Relaxed structures from a DFT study of interstitial vanadium (V, which isn't a vacancy) in Ge (Fd-3m)

They can include metastable forms and reference structures, such as a clean host or a free molecule. Learned potentials proposed many of the starting structures, and made any amorphous part.

A periodic cell (Ge216V, charge +1, net moment 4 μB), relaxed in HSE06:
217
Lattice="-16.9712 0.0001 0 -0.0001 16.9732 0 0 0 -16.9735" pbc="T T T"
Ge -16.252 0.695 -16.264
Ge -10.605 0.705 -16.27
Ge -4.97 0.719 -16.285
Ge -13.415 3.524 -16.285
Ge -7.781 3.538 -16.27
Ge -2.133 3.548 -16.264
Ge -16.276 6.385 -16.285
Ge -10.605 6.366 -16.269
Ge -4.956 6.371 -16.271
Ge -13.434 9.196 -16.269
Ge -7.78 9.195 -16.268
Ge -2.124 9.196 -16.27
Ge -16.262 12.02 -16.27
Ge -10.606 12.022 -16.268
Ge -4.952 12.02 -16.269
Ge -13.43 14.846 -16.271
Ge -7.781 14.85 -16.269
Ge -2.11 14.831 -16.285
Ge -12.014 2.12 -14.852
Ge -6.372 2.123 -14.852
Ge -0.707 2.121 -14.875
Ge -14.788 5.012 -14.912
Ge -9.193 4.952 -14.854
Ge -3.545 4.96 -14.853
Ge -12.012 7.789 -14.857
Ge -6.367 7.782 -14.853
Ge -0.709 7.787 -14.852
Ge -14.848 10.608 -14.854
Ge -9.193 10.608 -14.854
Ge -3.538 10.608 -14.854
Ge -12.019 13.434 -14.853
Ge -6.374 13.427 -14.857
Ge -0.706 13.429 -14.852
Ge -3.598 16.204 -14.912
Ge -14.841 16.257 -14.853
Ge -9.193 16.264 -14.854
Ge -2.2 0.629 -13.5
Ge -16.186 3.614 -13.5
Ge -13.425 0.695 -13.445
Ge -7.783 0.706 -13.439
Ge -10.603 3.537 -13.439
Ge -4.961 3.548 -13.445
Ge -13.414 6.386 -13.425
Ge -7.783 6.369 -13.44
Ge -2.134 6.375 -13.445
Ge -16.263 9.198 -13.439
Ge -10.603 9.198 -13.437
Ge -4.954 9.198 -13.44
Ge -13.431 12.018 -13.44
Ge -7.783 12.018 -13.437
Ge -2.123 12.018 -13.439
Ge -16.252 14.841 -13.445
Ge -10.603 14.847 -13.44
Ge -4.972 14.83 -13.425
Ge -14.815 2.121 -12.023
Ge -9.193 2.121 -12.023
Ge -3.571 2.121 -12.023
V -0.707 2.121 -12.023
Ge -12.011 4.953 -12.022
Ge -6.375 4.953 -12.023
Ge -0.707 4.986 -12.023
Ge -14.848 7.79 -12.022
Ge -9.193 7.782 -12.023
Ge -3.538 7.79 -12.023
Ge -12.019 10.608 -12.023
Ge -6.367 10.608 -12.023
Ge -0.707 10.608 -12.023
Ge -14.848 13.426 -12.023
Ge -9.193 13.434 -12.023
Ge -3.538 13.426 -12.022
Ge -0.707 16.23 -12.023
Ge -12.011 16.264 -12.023
Ge -6.375 16.263 -12.022
Ge -10.603 0.706 -10.607
Ge -4.961 0.695 -10.601
Ge -13.425 3.548 -10.6
Ge -7.783 3.537 -10.607
Ge -16.252 6.375 -10.6
Ge -10.603 6.369 -10.606
Ge -4.971 6.386 -10.621
Ge -13.431 9.198 -10.606
Ge -7.783 9.198 -10.609
Ge -2.123 9.198 -10.607
Ge -16.263 12.018 -10.607
Ge -10.603 12.018 -10.609
Ge -4.954 12.018 -10.606
Ge -13.414 14.83 -10.621
Ge -7.783 14.847 -10.606
Ge -2.134 14.841 -10.6
Ge -16.186 0.629 -10.546
Ge -2.2 3.614 -10.546
Ge -12.014 2.123 -9.194
Ge -6.372 2.12 -9.194
Ge -0.707 2.121 -9.171
Ge -14.841 4.96 -9.192
Ge -9.193 4.952 -9.191
Ge -12.019 7.782 -9.193
Ge -6.374 7.789 -9.188
Ge -0.706 7.787 -9.194
Ge -14.848 10.608 -9.191
Ge -9.193 10.608 -9.191
Ge -3.538 10.608 -9.191
Ge -12.012 13.427 -9.188
Ge -6.367 13.434 -9.193
Ge -0.709 13.429 -9.194
Ge -9.193 16.264 -9.191
Ge -3.545 16.257 -9.192
Ge -3.598 5.012 -9.133
Ge -14.788 16.204 -9.133
Ge -13.415 0.719 -7.76
Ge -7.781 0.705 -7.776
Ge -2.133 0.695 -7.781
Ge -16.253 3.548 -7.781
Ge -10.605 3.538 -7.776
Ge -4.97 3.524 -7.76
Ge -13.43 6.371 -7.774
Ge -7.781 6.366 -7.777
Ge -2.11 6.385 -7.76
Ge -16.262 9.196 -7.776
Ge -10.606 9.195 -7.778
Ge -4.952 9.196 -7.777
Ge -13.434 12.02 -7.777
Ge -7.78 12.022 -7.778
Ge -2.124 12.02 -7.776
Ge -16.276 14.831 -7.76
Ge -10.605 14.85 -7.777
Ge -4.956 14.846 -7.774
Ge -14.852 2.123 -6.361
Ge -9.193 2.121 -6.362
Ge -3.534 2.12 -6.361
Ge -0.706 4.948 -6.361
Ge -12.02 4.951 -6.363
Ge -6.373 4.954 -6.354
Ge -14.849 7.781 -6.363
Ge -9.194 7.781 -6.363
Ge -3.54 7.788 -6.354
Ge -12.02 10.607 -6.363
Ge -6.366 10.609 -6.363
Ge -0.707 10.608 -6.362
Ge -14.846 13.428 -6.354
Ge -9.192 13.435 -6.363
Ge -3.537 13.435 -6.363
Ge -12.012 16.262 -6.354
Ge -6.366 16.265 -6.363
Ge -0.709 16.268 -6.361
Ge -16.264 0.707 -4.948
Ge -10.604 0.708 -4.945
Ge -4.951 0.705 -4.95
Ge -13.435 3.538 -4.95
Ge -7.782 3.535 -4.945
Ge -2.122 3.536 -4.948
Ge -16.262 6.366 -4.95
Ge -10.606 6.366 -4.95
Ge -4.952 6.366 -4.947
Ge -13.435 9.194 -4.95
Ge -7.779 9.194 -4.95
Ge -2.121 9.197 -4.945
Ge -16.265 12.019 -4.945
Ge -10.607 12.022 -4.95
Ge -4.951 12.022 -4.95
Ge -13.434 14.85 -4.947
Ge -7.78 14.85 -4.95
Ge -2.124 14.851 -4.95
Ge -12.022 2.121 -3.536
Ge -6.363 2.121 -3.536
Ge -0.707 2.121 -3.536
Ge -14.849 4.951 -3.536
Ge -9.193 4.952 -3.536
Ge -3.537 4.951 -3.536
Ge -12.02 7.781 -3.537
Ge -6.366 7.781 -3.535
Ge -0.707 7.778 -3.536
Ge -14.848 10.608 -3.536
Ge -9.193 10.608 -3.536
Ge -3.538 10.608 -3.536
Ge -12.02 13.435 -3.535
Ge -6.366 13.435 -3.537
Ge -0.707 13.438 -3.536
Ge -14.849 16.265 -3.536
Ge -9.193 16.264 -3.536
Ge -3.537 16.265 -3.536
Ge -13.435 0.705 -2.122
Ge -7.782 0.708 -2.127
Ge -2.122 0.707 -2.124
Ge -16.264 3.536 -2.124
Ge -10.604 3.535 -2.127
Ge -4.951 3.538 -2.122
Ge -13.434 6.366 -2.125
Ge -7.779 6.366 -2.122
Ge -2.124 6.365 -2.122
Ge -16.265 9.197 -2.127
Ge -10.607 9.194 -2.122
Ge -4.951 9.194 -2.122
Ge -13.435 12.022 -2.122
Ge -7.779 12.022 -2.122
Ge -2.121 12.019 -2.127
Ge -4.952 14.85 -2.125
Ge -16.262 14.851 -2.122
Ge -10.606 14.85 -2.122
Ge -14.852 2.12 -0.711
Ge -9.193 2.121 -0.71
Ge -3.534 2.123 -0.711
Ge -0.709 4.948 -0.711
Ge -12.012 4.954 -0.718
Ge -6.366 4.951 -0.709
Ge -14.846 7.788 -0.718
Ge -9.192 7.781 -0.709
Ge -3.537 7.781 -0.709
Ge -12.02 10.609 -0.709
Ge -6.366 10.607 -0.709
Ge -0.707 10.608 -0.71
Ge -14.849 13.435 -0.709
Ge -9.194 13.435 -0.709
Ge -3.54 13.428 -0.718
Ge -12.02 16.265 -0.709
Ge -6.374 16.262 -0.718
Ge -0.706 16.268 -0.711

A periodic cell (Ge216V, charge +2, net moment 3 μB), relaxed in HSE06:
217
Lattice="-16.9712 0.0001 0 -0.0001 16.9732 0 0 0 -16.9735" pbc="T T T"
Ge -16.247 0.69 -16.275
Ge -10.605 0.703 -16.269
Ge -4.974 0.722 -16.29
Ge -13.412 3.521 -16.29
Ge -7.781 3.54 -16.269
Ge -2.139 3.553 -16.275
Ge -16.279 6.389 -16.29
Ge -10.604 6.367 -16.268
Ge -4.961 6.375 -16.276
Ge -13.433 9.197 -16.268
Ge -7.781 9.195 -16.268
Ge -2.126 9.196 -16.269
Ge -16.261 12.02 -16.269
Ge -10.606 12.021 -16.268
Ge -4.953 12.019 -16.268
Ge -13.425 14.841 -16.277
Ge -7.783 14.849 -16.269
Ge -2.107 14.827 -16.29
Ge -12.012 2.123 -14.851
Ge -6.374 2.12 -14.851
Ge -0.707 2.121 -14.888
Ge -14.777 5.023 -14.924
Ge -9.193 4.953 -14.854
Ge -3.548 4.962 -14.863
Ge -12.01 7.791 -14.858
Ge -6.368 7.783 -14.853
Ge -0.706 7.789 -14.851
Ge -14.847 10.608 -14.854
Ge -9.193 10.608 -14.854
Ge -3.539 10.608 -14.854
Ge -12.018 13.433 -14.853
Ge -6.376 13.425 -14.858
Ge -0.709 13.427 -14.851
Ge -3.609 16.193 -14.924
Ge -14.838 16.254 -14.863
Ge -9.193 16.263 -14.854
Ge -2.2 0.628 -13.515
Ge -13.427 0.69 -13.454
Ge -16.186 3.614 -13.516
Ge -4.959 3.553 -13.454
Ge -2.139 6.373 -13.454
Ge -16.247 14.843 -13.454
Ge -7.785 0.706 -13.438
Ge -10.601 3.537 -13.438
Ge -13.412 6.389 -13.422
Ge -7.781 6.368 -13.441
Ge -16.263 9.2 -13.438
Ge -10.603 9.198 -13.436
Ge -4.953 9.196 -13.441
Ge -13.433 12.02 -13.441
Ge -7.783 12.018 -13.436
Ge -2.123 12.017 -13.438
Ge -10.605 14.848 -13.441
Ge -4.974 14.828 -13.422
Ge -14.814 2.122 -12.023
Ge -9.193 2.121 -12.023
Ge -3.572 2.121 -12.023
V -0.707 2.121 -12.023
Ge -6.374 4.95 -12.021
Ge -12.012 4.95 -12.024
Ge -0.707 4.986 -12.023
Ge -14.85 7.789 -12.024
Ge -9.193 7.78 -12.023
Ge -3.536 7.789 -12.021
Ge -12.021 10.608 -12.023
Ge -6.365 10.608 -12.023
Ge -0.708 10.608 -12.023
Ge -14.851 13.427 -12.021
Ge -9.193 13.436 -12.023
Ge -3.536 13.427 -12.024
Ge -0.707 16.23 -12.023
Ge -12.012 16.266 -12.021
Ge -6.374 16.266 -12.024
Ge -10.602 0.706 -10.607
Ge -4.959 0.69 -10.591
Ge -7.785 3.537 -10.607
Ge -13.427 3.553 -10.591
Ge -16.248 6.373 -10.591
Ge -10.605 6.368 -10.604
Ge -4.974 6.388 -10.623
Ge -13.433 9.196 -10.604
Ge -7.783 9.198 -10.609
Ge -2.123 9.199 -10.607
Ge -16.264 12.017 -10.607
Ge -10.603 12.018 -10.609
Ge -4.953 12.02 -10.604
Ge -13.412 14.828 -10.623
Ge -7.781 14.848 -10.604
Ge -2.139 14.843 -10.591
Ge -16.186 0.629 -10.53
Ge -2.2 3.614 -10.53
Ge -12.012 2.12 -9.194
Ge -6.374 2.123 -9.194
Ge -0.707 2.121 -9.158
Ge -14.838 4.962 -9.182
Ge -9.193 4.953 -9.191
Ge -12.018 7.783 -9.192
Ge -6.376 7.79 -9.187
Ge -0.709 7.789 -9.194
Ge -14.847 10.608 -9.191
Ge -9.193 10.608 -9.191
Ge -3.539 10.608 -9.191
Ge -12.01 13.425 -9.187
Ge -6.368 13.433 -9.192
Ge -0.706 13.427 -9.194
Ge -9.193 16.263 -9.191
Ge -3.548 16.254 -9.182
Ge -3.609 5.023 -9.121
Ge -14.778 16.193 -9.121
Ge -13.412 0.722 -7.755
Ge -7.781 0.703 -7.776
Ge -2.138 0.69 -7.771
Ge -10.605 3.54 -7.776
Ge -4.974 3.521 -7.755
Ge -16.247 3.553 -7.771
Ge -13.425 6.375 -7.769
Ge -7.782 6.367 -7.777
Ge -2.107 6.388 -7.756
Ge -16.261 9.196 -7.776
Ge -10.606 9.195 -7.777
Ge -4.953 9.197 -7.777
Ge -13.433 12.019 -7.777
Ge -7.78 12.021 -7.777
Ge -2.126 12.02 -7.776
Ge -16.279 14.828 -7.755
Ge -10.604 14.849 -7.777
Ge -4.961 14.841 -7.769
Ge -14.851 2.12 -6.355
Ge -9.193 2.121 -6.364
Ge -3.536 2.123 -6.355
Ge -0.709 4.95 -6.355
Ge -12.018 4.952 -6.361
Ge -6.376 4.957 -6.353
Ge -14.849 7.783 -6.361
Ge -9.194 7.782 -6.362
Ge -3.543 7.79 -6.353
Ge -12.019 10.607 -6.362
Ge -6.367 10.609 -6.362
Ge -0.708 10.608 -6.364
Ge -14.843 13.425 -6.353
Ge -9.192 13.434 -6.362
Ge -3.537 13.433 -6.361
Ge -12.01 16.259 -6.353
Ge -6.368 16.264 -6.361
Ge -0.706 16.266 -6.355
Ge -16.263 0.706 -4.944
Ge -10.603 0.708 -4.946
Ge -4.953 0.703 -4.948
Ge -13.433 3.54 -4.948
Ge -7.783 3.535 -4.946
Ge -2.123 3.537 -4.944
Ge -16.261 6.368 -4.948
Ge -10.606 6.367 -4.949
Ge -4.953 6.367 -4.947
Ge -13.434 9.195 -4.949
Ge -7.78 9.194 -4.949
Ge -2.121 9.198 -4.946
Ge -16.265 12.018 -4.946
Ge -10.606 12.021 -4.949
Ge -4.952 12.021 -4.949
Ge -13.433 14.849 -4.947
Ge -7.781 14.849 -4.949
Ge -2.126 14.848 -4.948
Ge -12.021 2.122 -3.536
Ge -6.365 2.121 -3.536
Ge -0.707 2.121 -3.536
Ge -14.847 4.953 -3.536
Ge -9.193 4.953 -3.536
Ge -3.539 4.953 -3.536
Ge -12.019 7.782 -3.537
Ge -6.367 7.781 -3.535
Ge -0.707 7.78 -3.536
Ge -14.848 10.608 -3.536
Ge -9.193 10.608 -3.536
Ge -3.539 10.608 -3.536
Ge -12.019 13.434 -3.535
Ge -6.367 13.434 -3.537
Ge -0.708 13.436 -3.536
Ge -14.847 16.263 -3.536
Ge -9.193 16.263 -3.536
Ge -3.539 16.263 -3.536
Ge -13.433 0.703 -2.124
Ge -7.783 0.708 -2.126
Ge -2.123 0.706 -2.127
Ge -16.263 3.537 -2.127
Ge -10.603 3.535 -2.126
Ge -4.953 3.54 -2.124
Ge -13.433 6.367 -2.125
Ge -7.78 6.367 -2.123
Ge -2.126 6.368 -2.124
Ge -16.265 9.198 -2.126
Ge -10.606 9.194 -2.122
Ge -4.952 9.195 -2.123
Ge -13.434 12.021 -2.123
Ge -7.78 12.021 -2.122
Ge -2.121 12.018 -2.126
Ge -16.261 14.849 -2.124
Ge -10.606 14.849 -2.123
Ge -4.953 14.849 -2.125
Ge -14.85 2.123 -0.716
Ge -9.193 2.121 -0.708
Ge -3.536 2.12 -0.716
Ge -0.706 4.95 -0.716
Ge -12.01 4.957 -0.718
Ge -6.368 4.952 -0.711
Ge -14.843 7.791 -0.718
Ge -9.192 7.782 -0.709
Ge -3.537 7.783 -0.711
Ge -12.019 10.609 -0.709
Ge -6.367 10.607 -0.709
Ge -0.707 10.608 -0.708
Ge -14.849 13.433 -0.711
Ge -9.194 13.434 -0.709
Ge -3.543 13.425 -0.718
Ge -12.018 16.265 -0.711
Ge -6.376 16.259 -0.718
Ge -0.709 16.266 -0.716

A periodic cell (Ge216V, charge +2, net moment 3 μB), relaxed in HSE06:
217
Lattice="-16.9712 0.0001 0 -0.0001 16.9732 0 0 0 -16.9735" pbc="T T T"
Ge -16.247 0.69 -16.275
Ge -10.605 0.703 -16.269
Ge -4.974 0.722 -16.29
Ge -13.412 3.521 -16.29
Ge -7.781 3.54 -16.269
Ge -2.138 3.553 -16.275
Ge -16.279 6.389 -16.29
Ge -10.603 6.367 -16.269
Ge -4.961 6.375 -16.277
Ge -13.433 9.197 -16.269
Ge -7.78 9.195 -16.268
Ge -2.125 9.196 -16.269
Ge -16.26 12.02 -16.269
Ge -10.605 12.021 -16.268
Ge -4.953 12.019 -16.269
Ge -13.425 14.841 -16.277
Ge -7.782 14.849 -16.269
Ge -2.107 14.828 -16.29
Ge -12.012 2.123 -14.851
Ge -6.374 2.12 -14.851
Ge -0.707 2.122 -14.888
Ge -14.777 5.023 -14.924
Ge -9.193 4.953 -14.854
Ge -3.548 4.962 -14.864
Ge -12.01 7.791 -14.859
Ge -6.368 7.783 -14.853
Ge -0.706 7.789 -14.852
Ge -14.847 10.608 -14.854
Ge -9.193 10.608 -14.854
Ge -3.538 10.608 -14.854
Ge -12.018 13.433 -14.853
Ge -6.376 13.426 -14.859
Ge -0.708 13.428 -14.851
Ge -3.609 16.193 -14.925
Ge -14.838 16.254 -14.864
Ge -9.193 16.263 -14.854
Ge -2.2 0.629 -13.515
Ge -13.427 0.69 -13.454
Ge -16.186 3.615 -13.516
Ge -4.958 3.553 -13.454
Ge -2.139 6.374 -13.454
Ge -16.247 14.843 -13.454
Ge -7.784 0.706 -13.438
Ge -10.601 3.537 -13.438
Ge -13.412 6.389 -13.423
Ge -7.781 6.368 -13.441
Ge -16.263 9.2 -13.438
Ge -10.603 9.198 -13.437
Ge -4.953 9.196 -13.441
Ge -13.433 12.02 -13.441
Ge -7.783 12.018 -13.437
Ge -2.123 12.017 -13.438
Ge -10.605 14.848 -13.441
Ge -4.974 14.828 -13.423
Ge -14.814 2.122 -12.023
Ge -9.193 2.122 -12.023
Ge -3.572 2.122 -12.022
V -0.707 2.121 -12.023
Ge -12.012 4.95 -12.024
Ge -6.374 4.95 -12.022
Ge -0.708 4.987 -12.023
Ge -14.85 7.789 -12.024
Ge -9.193 7.78 -12.023
Ge -3.536 7.789 -12.022
Ge -12.021 10.608 -12.023
Ge -6.365 10.608 -12.023
Ge -0.707 10.608 -12.023
Ge -14.85 13.428 -12.022
Ge -9.193 13.436 -12.023
Ge -3.535 13.428 -12.024
Ge -0.707 16.23 -12.023
Ge -12.012 16.266 -12.022
Ge -6.374 16.266 -12.024
Ge -10.601 0.706 -10.608
Ge -4.959 0.69 -10.592
Ge -7.784 3.537 -10.607
Ge -13.427 3.553 -10.592
Ge -16.247 6.374 -10.592
Ge -10.605 6.368 -10.605
Ge -4.974 6.389 -10.623
Ge -13.433 9.196 -10.605
Ge -7.783 9.198 -10.609
Ge -2.123 9.2 -10.607
Ge -16.263 12.017 -10.607
Ge -10.603 12.018 -10.609
Ge -4.953 12.02 -10.605
Ge -13.412 14.828 -10.623
Ge -7.781 14.848 -10.605
Ge -2.138 14.843 -10.592
Ge -16.186 0.629 -10.53
Ge -2.2 3.615 -10.53
Ge -12.012 2.12 -9.195
Ge -6.374 2.123 -9.194
Ge -0.708 2.122 -9.158
Ge -14.838 4.962 -9.182
Ge -9.193 4.953 -9.191
Ge -12.018 7.783 -9.193
Ge -6.376 7.791 -9.187
Ge -0.709 7.789 -9.194
Ge -14.847 10.608 -9.191
Ge -9.193 10.608 -9.191
Ge -3.539 10.608 -9.191
Ge -12.01 13.426 -9.187
Ge -6.368 13.433 -9.193
Ge -0.706 13.428 -9.194
Ge -9.193 16.263 -9.191
Ge -3.548 16.254 -9.182
Ge -3.609 5.023 -9.121
Ge -14.777 16.193 -9.121
Ge -13.412 0.722 -7.756
Ge -7.781 0.703 -7.777
Ge -2.138 0.69 -7.771
Ge -10.605 3.54 -7.777
Ge -4.974 3.521 -7.756
Ge -16.247 3.553 -7.771
Ge -13.425 6.375 -7.769
Ge -7.782 6.367 -7.777
Ge -2.107 6.389 -7.756
Ge -16.26 9.196 -7.777
Ge -10.606 9.195 -7.777
Ge -4.953 9.197 -7.777
Ge -13.433 12.019 -7.777
Ge -7.78 12.021 -7.777
Ge -2.125 12.02 -7.777
Ge -16.279 14.828 -7.756
Ge -10.603 14.849 -7.777
Ge -4.961 14.841 -7.769
Ge -14.85 2.12 -6.356
Ge -9.193 2.121 -6.364
Ge -3.535 2.123 -6.356
Ge -0.709 4.95 -6.356
Ge -12.018 4.952 -6.361
Ge -6.376 4.957 -6.354
Ge -14.849 7.783 -6.361
Ge -9.194 7.782 -6.363
Ge -3.543 7.791 -6.354
Ge -12.019 10.607 -6.363
Ge -6.367 10.609 -6.363
Ge -0.707 10.608 -6.364
Ge -14.843 13.426 -6.354
Ge -9.192 13.435 -6.363
Ge -3.537 13.433 -6.361
Ge -12.01 16.259 -6.354
Ge -6.368 16.264 -6.361
Ge -0.706 16.266 -6.356
Ge -16.263 0.706 -4.945
Ge -10.603 0.708 -4.946
Ge -4.953 0.703 -4.948
Ge -13.433 3.54 -4.948
Ge -7.783 3.535 -4.946
Ge -2.123 3.537 -4.945
Ge -16.26 6.368 -4.948
Ge -10.605 6.367 -4.949
Ge -4.953 6.367 -4.947
Ge -13.434 9.195 -4.949
Ge -7.78 9.195 -4.95
Ge -2.121 9.198 -4.946
Ge -16.265 12.018 -4.946
Ge -10.606 12.022 -4.95
Ge -4.952 12.021 -4.949
Ge -13.433 14.849 -4.947
Ge -7.78 14.849 -4.949
Ge -2.125 14.848 -4.948
Ge -12.021 2.121 -3.536
Ge -6.365 2.121 -3.536
Ge -0.707 2.121 -3.536
Ge -14.847 4.953 -3.536
Ge -9.193 4.953 -3.536
Ge -3.538 4.953 -3.536
Ge -12.019 7.782 -3.537
Ge -6.367 7.782 -3.535
Ge -0.707 7.78 -3.536
Ge -14.847 10.608 -3.536
Ge -9.193 10.608 -3.536
Ge -3.538 10.608 -3.536
Ge -12.019 13.435 -3.535
Ge -6.367 13.435 -3.537
Ge -0.707 13.436 -3.536
Ge -14.847 16.263 -3.536
Ge -9.193 16.263 -3.536
Ge -3.539 16.263 -3.536
Ge -13.433 0.703 -2.124
Ge -7.783 0.708 -2.126
Ge -2.122 0.706 -2.128
Ge -16.263 3.537 -2.128
Ge -10.603 3.535 -2.126
Ge -4.953 3.54 -2.124
Ge -13.433 6.367 -2.125
Ge -7.78 6.367 -2.123
Ge -2.125 6.368 -2.124
Ge -16.265 9.198 -2.126
Ge -10.606 9.194 -2.123
Ge -4.952 9.195 -2.123
Ge -13.434 12.021 -2.124
Ge -7.78 12.021 -2.123
Ge -2.121 12.018 -2.126
Ge -16.26 14.848 -2.124
Ge -10.605 14.849 -2.123
Ge -4.953 14.849 -2.125
Ge -14.85 2.123 -0.717
Ge -9.193 2.121 -0.708
Ge -3.535 2.12 -0.717
Ge -0.706 4.95 -0.717
Ge -12.01 4.957 -0.719
Ge -6.368 4.952 -0.711
Ge -14.843 7.791 -0.719
Ge -9.192 7.782 -0.71
Ge -3.537 7.783 -0.711
Ge -12.019 10.609 -0.71
Ge -6.367 10.607 -0.71
Ge -0.707 10.608 -0.708
Ge -14.849 13.433 -0.711
Ge -9.194 13.435 -0.71
Ge -3.543 13.426 -0.719
Ge -12.018 16.265 -0.711
Ge -6.376 16.259 -0.719
Ge -0.709 16.266 -0.717
